Relaxed crystal structures

GdNi2Al3 (P6/mmm), relaxed in r2SCAN:
{"group": "P6/mmm", "cell": {"a": 9.015, "c": 4.05}, "sites": [["Gd", "1a", 0, 0, 0], ["Gd", "2d", "1/3", "2/3", 0.5], ["Ni", "6l", 0.1808, 0.3616, 0], ["Al", "3f", 0.5, 0, 0], ["Al", "6k", 0.2971, 0, 0.5]]}

LaNi2Al3 (Cmcm), relaxed in r2SCAN:
{"group": "Cmcm", "cell": {"a": 10.008, "b": 7.964, "c": 5.255}, "sites": [["La", "4c", 0, 0.68, 0.25], ["Ni", "8g", 0.198, 0.2649, 0.25], ["Al", "8e", 0.2223, 0, 0], ["Al", "4c", 0, 0.0986, 0.25]]}

LaPd2Al3 (Cmcm), relaxed in r2SCAN:
{"group": "Cmcm", "cell": {"a": 10.316, "b": 8.112, "c": 5.448}, "sites": [["La", "4c", 0, 0.6567, 0.25], ["Pd", "8e", 0.2046, 0, 0], ["Al", "8g", 0.1904, 0.2786, 0.25], ["Al", "4c", 0, 0.0608, 0.25]]}

LaPt2Al3 (Cmcm), relaxed in r2SCAN:
{"group": "Cmcm", "cell": {"a": 10.257, "b": 8.108, "c": 5.457}, "sites": [["La", "4c", 0, 0.6563, 0.25], ["Pt", "8e", 0.2053, 0, 0], ["Al", "8g", 0.188, 0.2794, 0.25], ["Al", "4c", 0, 0.0606, 0.25]]}

LaPt2Al3 (Cmcm), relaxed in r2SCAN:
{"group": "Cmcm", "cell": {"a": 10.251, "b": 8.285, "c": 5.408}, "sites": [["La", "4c", 0, 0.6807, 0.25], ["Pt", "8g", 0.1852, 0.2746, 0.25], ["Al", "8e", 0.2221, 0, 0], ["Al", "4c", 0, 0.0843, 0.25]]}

AcPd2Al3 (Cmcm), relaxed in r2SCAN:
{"group": "Cmcm", "cell": {"a": 10.543, "b": 8.153, "c": 5.492}, "sites": [["Ac", "4c", 0, 0.6566, 0.25], ["Pd", "8e", 0.2015, 0, 0], ["Al", "8g", 0.1936, 0.2779, 0.25], ["Al", "4c", 0, 0.0674, 0.25]]}

LaPd2Al3 (C2/m), relaxed in r2SCAN:
{"group": "C2/m", "cell": {"a": 16.669, "b": 4.256, "c": 10.203, "beta": 108.41}, "sites": [["La", "2d", 0, 0.5, 0.5], ["La", "4i", 0.3424, 0, 0.793], ["Pd", "4i", 0.6978, 0, 0.6269], ["Pd", "4i", 0.1386, 0, 0.9483], ["Pd", "4i", 0.0214, 0, 0.2739], ["Al", "2a", 0, 0, 0], ["Al", "4i", 0.5453, 0, 0.8601], ["Al", "4i", 0.7143, 0, 0.8934], ["Al", "4i", 0.1748, 0, 0.4698], ["Al", "4i", 0.1328, 0, 0.7059]]}
